Relaxed surfaces of La4ThN4 (R-3m)

Miller indices refer to the conventional cell with roughly a = 3.7 Å, c = 46.2 Å. A slab's termination, or an adsorbate's site, needn't be the most stable one. Unless it was free, the lattice is the bulk crystal's, which may come from another functional.

A (0001) slab (4 La, 4 N and 1 Th atoms), relaxed in r2SCAN:
9
Lattice="3.712 0 0 -1.856 3.2147 0 0 0 27.5208" pbc="T T F"
La 0 0 7.871
N 0 2.143 9.084
La 1.856 1.072 10.71
N 0 0 12.433
Th 0 2.143 13.76
N 1.856 1.072 15.088
La 0 0 16.81
N 0 2.143 18.437
La 1.856 1.072 19.65

A (10-17) slab (16 La, 16 N and 4 Th atoms, net moment 3.7 μB), relaxed in r2SCAN:
36
Lattice="3.712 0 0 -1.856 17.4327 0 0 0 26.9719" pbc="T T F"
La 0 9.173 7.826
N 1.856 10.511 8.361
La 0 12.439 8.779
N 1.856 14.37 9.091
Th 0 15.965 9.268
N 0 0.187 9.684
La 1.856 2.155 9.817
N 0 3.977 10.118
La 1.856 5.614 10.185
La 1.856 10.178 10.894
N 0 11.908 11.202
La 1.856 13.734 11.571
N 0 15.752 11.576
Th 1.856 17.395 12.073
N 1.856 1.663 12.256
La 0 3.65 12.604
N 1.856 5.566 12.694
La 0 7.18 13.167
La 0 11.636 13.805
N 1.856 13.25 14.277
La 0 15.166 14.368
N 1.856 17.153 14.716
Th 1.856 1.421 14.899
N 0 3.064 15.396
La 1.856 5.082 15.401
N 0 6.908 15.77
La 1.856 8.638 16.078
La 1.856 13.202 16.787
N 0 14.839 16.854
La 1.856 16.661 17.155
N 1.856 1.196 17.288
Th 0 2.851 17.704
N 1.856 4.446 17.881
La 0 6.376 18.193
N 1.856 8.305 18.611
La 0 9.643 19.146

A (10-11) slab (24 La, 24 N and 6 Th atoms, net moment 1.1 μB), relaxed in r2SCAN:
54
Lattice="3.712 0 0 -1.856 15.7729 0 0 0 39.4217" pbc="T T F"
La 0 8.912 8.605
N 1.856 10.06 9.45
La 0 11.747 10.444
N 1.856 13.497 11.317
La 1.856 8.978 11.848
Th 0 14.977 11.914
N 0 10.564 12.568
N 0 0.668 12.766
La 1.856 2.532 13.396
La 1.856 12.185 13.508
N 0 14.123 14.072
N 0 4.106 14.226
La 1.856 5.722 14.709
La 0 9.583 15.05
Th 1.856 15.577 15.011
N 1.856 1.387 15.624
N 1.856 11.084 15.948
La 0 3.192 16.532
La 0 12.825 16.668
N 1.856 4.999 17.13
N 1.856 14.714 17.364
La 0 6.418 17.952
Th 1.856 0.441 18.16
La 1.856 10.246 18.267
N 0 1.935 18.95
N 0 11.718 19.067
La 1.856 3.814 19.646
La 1.856 13.488 19.775
N 0 5.583 20.355
N 0 15.367 20.472
La 1.856 7.055 21.154
Th 0 1.088 21.262
La 0 10.884 21.47
N 1.856 2.587 22.058
N 1.856 12.302 22.292
La 0 4.477 22.754
La 0 14.11 22.89
N 1.856 6.218 23.474
N 0 0.142 23.798
Th 1.856 1.725 24.41
La 0 7.719 24.372
La 1.856 11.58 24.713
N 0 13.196 25.195
N 0 3.178 25.35
La 1.856 5.116 25.914
La 1.856 14.769 26.026
N 1.856 0.861 26.656
N 0 6.737 26.854
Th 0 2.324 27.507
La 1.856 8.324 27.573
N 1.856 3.804 28.105
La 0 5.555 28.978
N 1.856 7.242 29.972
La 0 8.39 30.817

A (11-29) slab (24 La, 24 N and 6 Th atoms, net moment 3.9 μB), relaxed in r2SCAN:
54
Lattice="6.4293 0 0 -1.0716 16.6925 0 0 0 25.8613" pbc="T T F"
La 1.38 0.787 7.805
La 5.064 3.348 8.287
La 0.307 8.039 8.371
N 3.162 2.176 8.53
N 3.541 12.776 8.574
Th 5.369 14.018 8.657
N 0.88 15.592 9.124
N 2.161 8.951 9.162
La 4.078 10.659 9.219
La 4.246 0.25 9.669
N 0.013 1.862 9.667
N -0.066 12.428 9.997
La 3.362 7.229 10.19
Th 2.134 13.547 10.215
La 2.049 3.125 10.409
N 5.502 8.511 10.374
N 4.349 14.791 10.635
La 1.063 10.062 11.117
La -0.037 16.461 11.321
N 3.194 11.622 11.517
N 3.202 1.28 11.736
La 0.098 6.674 11.945
La 5.307 2.537 12.114
Th 5.351 12.961 12.094
N 2.214 7.912 12.281
N 1.076 14.217 12.509
La 4.32 9.441 12.834
La 3.181 15.896 13.027
N -0.004 11.12 13.353
N 6.359 0.732 13.58
La 3.265 6.107 13.748
Th 2.15 12.376 13.767
La 2.045 1.97 13.917
N 5.37 7.364 14.125
N 4.307 13.715 14.344
La 1.109 8.876 14.54
La 0.008 15.275 14.744
N 3.151 10.545 15.227
N 3.071 0.133 15.487
La 0.094 5.519 15.452
Th 5.367 11.79 15.646
La 5.21 1.416 15.671
N 1.137 12.909 15.865
N 2.13 6.782 16.194
La 4.327 8.394 16.192
La 3.423 14.678 16.642
N 0.192 9.745 16.737
N 5.34 16.386 16.699
Th 2.132 11.319 17.205
N 5.41 6.469 17.332
N 3.96 12.56 17.288
La 1.836 0.605 17.49
La 3.508 5.296 17.574
La 0.764 7.858 18.056

A (10-14) slab (16 La, 16 N and 4 Th atoms, net moment 2.5 μB), relaxed in r2SCAN:
36
Lattice="3.712 0 0 0 16.3098 0 0 0 30.0939" pbc="T T F"
La 0 9.149 8.621
N 1.856 10.472 9.202
La 0 12.394 9.756
N 1.856 14.238 10.3
Th 0 15.821 10.625
N 1.856 1.082 11.202
La 0 3.039 11.484
La 1.856 9.99 11.759
N 1.856 4.703 11.991
N 0 11.674 12.047
La 0 6.41 12.171
La 1.856 13.405 12.719
N 0 15.38 12.899
Th 1.856 0.664 13.561
N 0 2.303 13.905
La 1.856 4.253 14.425
N 0 6.07 14.714
La 0 11.18 14.86
La 1.856 7.664 15.234
N 1.856 12.774 15.379
La 0 14.592 15.669
N 1.856 0.232 16.188
Th 0 1.871 16.532
N 1.856 3.465 17.195
La 0 5.44 17.375
La 1.856 12.434 17.923
N 1.856 7.17 18.046
N 0 14.141 18.103
La 0 8.855 18.335
La 1.856 15.805 18.61
N 0 1.452 18.892
Th 1.856 3.023 19.469
N 0 4.606 19.794
La 1.856 6.45 20.338
N 0 8.372 20.892
La 1.856 9.695 21.473

A (10-14) slab (24 La, 24 N and 6 Th atoms, net moment 0.3 μB), relaxed in r2SCAN:
54
Lattice="3.712 0 0 0 16.3098 0 0 0 36.2972" pbc="T T F"
La 0 9.044 8.59
N 1.856 10.389 9.123
La 0 12.3 9.691
N 1.856 14.182 10.263
Th 0 15.746 10.635
N 1.856 1.009 11.267
La 0 2.933 11.613
La 1.856 9.872 11.647
N 0 11.562 11.98
N 1.856 4.612 12.205
La 0 6.271 12.375
La 1.856 13.277 12.65
N 0 15.245 12.894
Th 1.856 0.495 13.625
N 0 2.139 13.994
La 1.856 4.06 14.623
La 0 10.975 14.611
N 0 5.911 14.965
N 1.856 12.548 15.217
La 1.856 7.442 15.532
La 0 14.337 15.706
N 1.856 16.298 16.086
Th 0 1.574 16.66
N 1.856 3.166 17.22
La 0 5.119 17.622
La 1.856 11.989 17.676
N 1.856 6.969 18.068
N 0 13.565 18.229
La 0 8.545 18.621
La 1.856 15.415 18.675
N 0 1.059 19.077
Th 1.856 2.65 19.637
N 0 4.236 20.211
La 1.856 6.197 20.591
La 0 13.092 20.765
N 0 7.986 21.08
N 1.856 14.623 21.332
La 0 0.164 21.674
La 1.856 9.559 21.686
N 1.856 2.085 22.303
Th 0 3.729 22.672
N 1.856 5.289 23.403
La 0 7.257 23.647
La 1.856 14.263 23.922
N 0 15.922 24.092
N 1.856 8.972 24.317
La 0 10.662 24.65
La 1.856 1.291 24.684
N 0 3.215 25.03
Th 1.856 4.788 25.662
N 0 6.352 26.034
La 1.856 8.234 26.606
N 0 10.145 27.174
La 1.856 11.49 27.707

A (1 0 -1 10) slab (16 La, 16 N and 4 Th atoms, net moment 2.9 μB), relaxed in r2SCAN with the first 18 atoms held:
36
Lattice="3.712 0 0 0 19.0384 0 0 0 24.0101" pbc="T T F"
La 1.856 9.906 10.477
N 0 15.519 10.544
N 0 11.573 10.639
La 1.856 13.512 10.615
La 1.856 1.908 10.738
N 0 3.847 10.714
Th 1.856 17.229 10.676
N 0 18.939 10.809
La 1.856 5.513 10.876
La 0 11.716 13.134
N 1.856 17.329 13.201
Th 0 0 13.334
N 1.856 13.382 13.296
La 0 15.321 13.272
La 0 3.717 13.395
N 1.856 5.656 13.371
N 1.856 1.71 13.466
La 0 7.323 13.533
La 0 8.384 7.605
N 1.856 9.809 7.96
La 0 11.826 8.097
N 1.856 13.836 8.097
Th 0 15.429 8.114
La 0 0.101 8.209
N 1.856 1.962 8.215
La 0 3.595 8.186
N 1.856 17.115 8.274
N 0 0.114 15.736
La 1.856 13.634 15.825
N 0 15.267 15.795
La 1.856 17.128 15.801
Th 1.856 1.8 15.896
N 0 3.393 15.913
La 1.856 5.403 15.914
N 0 7.42 16.05
La 1.856 8.845 16.405

A (11-26) slab (24 La, 24 N and 6 Th atoms, net moment 2.2 μB), relaxed in r2SCAN with the first 20 atoms held:
54
Lattice="6.4293 0 0 2.1431 16.1684 0 0 0 26.3433" pbc="T T F"
La 5.358 4.503 11.298
N 6.429 13.161 11.433
Th 2.143 14.464 11.74
N 4.286 15.767 12.048
La 3.215 8.256 12.183
La 4.286 1.252 12.438
N 5.358 9.508 12.478
N 6.429 2.826 12.809
La 7.501 11.081 12.849
La 2.143 4.077 13.104
N 3.215 12.735 13.239
Th 5.358 14.038 13.547
N 7.501 15.341 13.854
La 6.429 7.83 13.989
La 1.072 0.826 14.244
N 2.143 9.082 14.284
N 3.215 2.399 14.615
La 4.286 10.655 14.656
La 5.358 3.651 14.91
N 6.429 12.309 15.046
N 6.911 13.989 8.236
Th 2.311 15.252 8.226
La 3.557 9.271 8.514
N 2.113 0.374 8.822
La 4.291 2.09 8.83
La 1.76 4.659 9.129
La 7.376 11.934 9.053
N 5.397 10.274 9.236
N 6.334 3.48 9.447
N 3.151 13.734 9.692
Th 5.417 14.841 9.835
N 5.422 0.146 10.021
La 6.561 8.651 10.436
N 2.311 9.927 10.446
N 3.226 3.209 10.621
La 1.097 1.598 10.679
La 4.297 11.515 11.098
Th 2.198 13.575 15.392
La 3.295 7.37 15.79
N 4.303 14.881 15.89
La 4.259 0.375 15.963
La 7.539 10.251 16.276
N 5.337 8.701 16.424
N 6.361 1.804 16.715
La 2.023 3.285 16.655
N 3.504 11.736 16.761
Th 5.514 13.217 17.073
N 7.366 14.544 17.056
N 2.189 8.443 17.597
La 1.054 0.047 17.864
N 3.032 1.556 17.9
La 6.702 7.311 17.923
La 3.975 9.919 18.199
La 4.897 2.532 18.62

A (01-12) slab (32 La, 32 N and 8 Th atoms, net moment 3.2 μB), relaxed in r2SCAN with the first 26 atoms held:
72
Lattice="7.424 0 0 0 15.8817 0 0 0 28.3811" pbc="T T F"
N 0 0.748 12.248
N 3.712 0.748 12.248
La 1.856 9.273 12.327
La 5.568 9.273 12.327
La 0 5.308 12.869
La 3.712 5.308 12.869
N 1.856 13.832 12.948
N 5.568 13.832 12.948
La 1.856 2.287 13.539
La 5.568 2.287 13.539
N 0 10.402 13.562
N 3.712 10.402 13.562
Th 0 15.014 14.191
Th 3.712 15.014 14.191
N 0 3.744 14.819
N 3.712 3.744 14.819
La 1.856 11.86 14.842
La 5.568 11.86 14.842
N 1.856 0.314 15.433
N 5.568 0.314 15.433
La 0 8.839 15.512
La 3.712 8.839 15.512
La 1.856 4.874 16.054
La 5.568 4.874 16.054
N 0 13.398 16.133
N 3.712 13.398 16.133
Th 0 0.306 8.058
La 1.919 12.816 8.646
La 5.505 12.816 8.646
N 3.712 4.585 9.003
La 3.712 9.834 9.116
N 0 4.893 9.167
La 0 9.818 9.164
N 1.557 1.204 9.285
N 5.867 1.204 9.285
La 1.928 5.884 9.517
La 5.496 5.884 9.517
N 0 14.435 9.565
La 3.712 2.541 9.815
N 3.712 14.064 9.935
N 1.847 10.933 10.319
N 5.577 10.933 10.319
La 0 2.89 10.371
Th 1.881 15.444 11.024
Th 5.543 15.444 11.024
La 0 12.289 11.665
La 3.712 12.267 11.702
N 1.842 4.219 11.805
N 5.582 4.219 11.805
N 1.87 9.927 16.576
N 5.554 9.927 16.576
La 0 1.879 16.679
La 3.712 1.858 16.716
Th 1.831 14.585 17.357
Th 5.593 14.585 17.357
La 3.712 11.257 18.01
N 1.865 3.213 18.062
N 5.559 3.213 18.062
N 0 0.083 18.446
La 0 11.605 18.567
N 3.712 15.593 18.816
La 1.784 8.263 18.864
La 5.64 8.263 18.864
N 2.155 12.943 19.096
N 5.269 12.943 19.096
La 3.712 4.329 19.217
N 3.712 9.254 19.214
La 0 4.312 19.265
N 0 9.562 19.378
La 1.793 1.33 19.735
La 5.631 1.33 19.735
Th 3.712 13.84 20.323

A (11-26) slab (24 La, 24 N and 6 Th atoms, net moment 5.5 μB), relaxed in r2SCAN with the first 22 atoms held:
54
Lattice="6.4293 0 0 2.1431 16.1684 0 0 0 26.1478" pbc="T T F"
La 4.286 2.104 11.062
N 5.358 10.36 11.102
N 6.429 3.678 11.433
La 7.501 11.933 11.473
La 2.143 4.93 11.728
N 3.215 13.587 11.863
Th 5.358 14.89 12.171
N 5.358 0.025 12.478
La 6.429 8.682 12.613
La 1.072 1.678 12.868
N 2.143 9.934 12.909
N 3.215 3.252 13.239
La 4.286 11.507 13.28
La 5.358 4.503 13.535
N 6.429 13.161 13.67
Th 2.143 14.464 13.977
N 4.286 15.767 14.284
La 3.215 8.256 14.42
La 4.286 1.252 14.675
N 5.358 9.508 14.715
N 6.429 2.826 15.046
La 7.501 11.081 15.086
La 2.527 5.188 7.914
La 7.969 12.877 7.872
N 6.952 4.55 8.357
N 3.255 14.196 8.592
Th 5.422 15.74 8.602
La 6.629 9.586 9.031
La 0.67 2.363 9.085
N 5.164 0.789 9.197
N 2.049 11.013 9.318
N 3.417 4.351 9.835
La 4.357 12.373 9.753
La 5.54 5.465 9.906
N 6.449 14.07 9.894
Th 2.155 15.316 10.381
N 2.221 0.421 10.5
La 3.206 9.152 10.695
La 2.152 4.033 15.453
N 3.137 12.765 15.648
Th 5.346 14.038 15.766
La 6.247 7.72 16.241
N 1.941 8.835 16.313
N 7.481 15.284 16.254
La 1.001 0.812 16.395
N 3.309 2.172 16.83
N 6.624 12.397 16.95
La 5.158 3.6 17.117
La 4.688 10.823 17.062
Th 2.079 13.614 17.545
N 4.246 15.158 17.556
N 4.835 8.636 17.791
La 2.831 7.998 18.234
La 3.818 0.309 18.276

A (11-23) slab (24 La, 24 N and 6 Th atoms, net moment 6.2 μB), relaxed in r2SCAN with the first 20 atoms held:
54
Lattice="6.4293 0 0 -1.0716 15.8456 0 0 0 26.5003" pbc="T T F"
La 4.286 12.177 11.307
N 0 13.864 11.506
Th 2.143 15.193 11.663
N 5.358 0.677 11.82
La 1.072 2.365 12.019
N 3.215 3.97 12.208
La 5.358 5.247 12.359
La 3.215 9.076 12.811
N 5.358 10.354 12.961
La 1.072 11.959 13.151
N 3.215 13.646 13.35
Th 5.358 14.976 13.506
N 2.143 0.46 13.663
La 4.286 2.147 13.862
N 0 3.753 14.052
La 2.143 5.03 14.202
La 0 8.859 14.654
N 2.143 10.136 14.805
La 4.286 11.742 14.994
N 0 13.429 15.193
Th 2.297 15.597 8.082
N 0.475 14.347 8.224
La 0.985 2.776 8.321
La 4.907 5.427 8.402
N 5.352 1.127 8.534
N 3.066 4.279 8.822
La 3.525 9.701 8.978
La 0.925 12.39 9.265
N 5.385 10.781 9.625
N 2.19 0.994 9.742
N 3.146 14.255 9.698
Th -1.019 15.365 9.731
N -0.058 4.107 9.995
La 4.261 2.529 10.237
La 2.007 5.482 10.498
N 2.298 10.535 10.87
La 0.114 9.263 10.964
Th 2.199 14.723 15.389
La 1.05 1.893 15.625
N 5.372 0.24 15.74
La 5.239 4.855 16.046
N 3.171 3.368 16.216
La 3.264 8.602 16.515
La 1.105 11.534 16.648
N 2.011 0.031 16.939
N 5.321 10.023 16.981
N 3.502 13.064 16.953
Th -0.916 14.562 17.103
N -0.176 3.245 17.421
La 4.275 1.755 17.554
La 1.68 4.331 18.042
N 2.178 9.9 18.18
La 0.244 8.793 18.566
La 3.956 11.423 18.608

A (1 0 -1 31) slab (32 La, 32 N and 8 Th atoms, net moment 4.6 μB), relaxed in r2SCAN:
72
Lattice="3.712 0 0 -1.856 36.7572 0 0 0 29.5883" pbc="T T F"
La 0 15.695 7.908
N 1.856 14.386 8.846
La 1.856 18.729 9.101
N 0 7.909 9.835
La 0 12.741 9.768
N 0 17.236 9.837
Th 1.856 6.656 10.229
La 0 21.729 10.432
La 0 0.497 10.814
N 1.856 11.249 10.87
La 1.856 15.693 10.993
N 1.856 20.255 11.136
N 0 5.188 11.286
Th 0 9.533 11.421
N 0 35.561 11.56
La 1.856 24.715 11.727
La 1.856 3.496 11.966
N 0 13.907 11.973
La 1.856 34.096 11.963
La 0 18.605 12.191
N 1.856 8.011 12.258
N 0 23.174 12.501
N 0 1.784 12.857
Th 1.856 12.414 12.926
La 0 27.667 13.111
La 0 6.338 13.431
N 1.856 16.911 13.397
La 1.856 21.557 13.473
La 1.856 0.179 13.746
N 0 10.881 13.661
N 1.856 26.143 13.783
Th 0 15.395 14.189
N 1.856 4.578 14.315
La 1.856 30.65 14.55
N 0 19.828 14.614
La 1.856 9.234 14.775
La 0 24.493 14.814
La 0 3.078 15.038
N 1.856 13.9 14.974
N 0 29.149 15.273
Th 1.856 18.332 15.399
N 0 7.584 15.805
La 0 33.548 15.842
N 1.856 22.846 15.927
La 0 12.17 16.115
N 0 16.816 16.192
La 1.856 27.389 16.157
La 1.856 6.06 16.477
Th 0 21.313 16.662
N 1.856 31.943 16.732
N 1.856 10.553 17.088
N 0 25.716 17.33
La 1.856 15.122 17.397
N 1.856 19.82 17.615
La 0 30.231 17.622
La 1.856 36.388 17.625
La 0 9.013 17.861
N 0 34.923 18.029
Th 1.856 24.195 18.168
N 1.856 28.539 18.303
N 0 13.472 18.452
La 0 18.034 18.596
N 0 22.478 18.718
La 1.856 33.23 18.774
La 1.856 11.998 19.156
Th 0 27.071 19.36
N 1.856 16.491 19.752
La 1.856 20.986 19.82
N 1.856 25.818 19.753
La 0 14.998 20.487
N 0 19.341 20.742
La 1.856 18.032 21.68
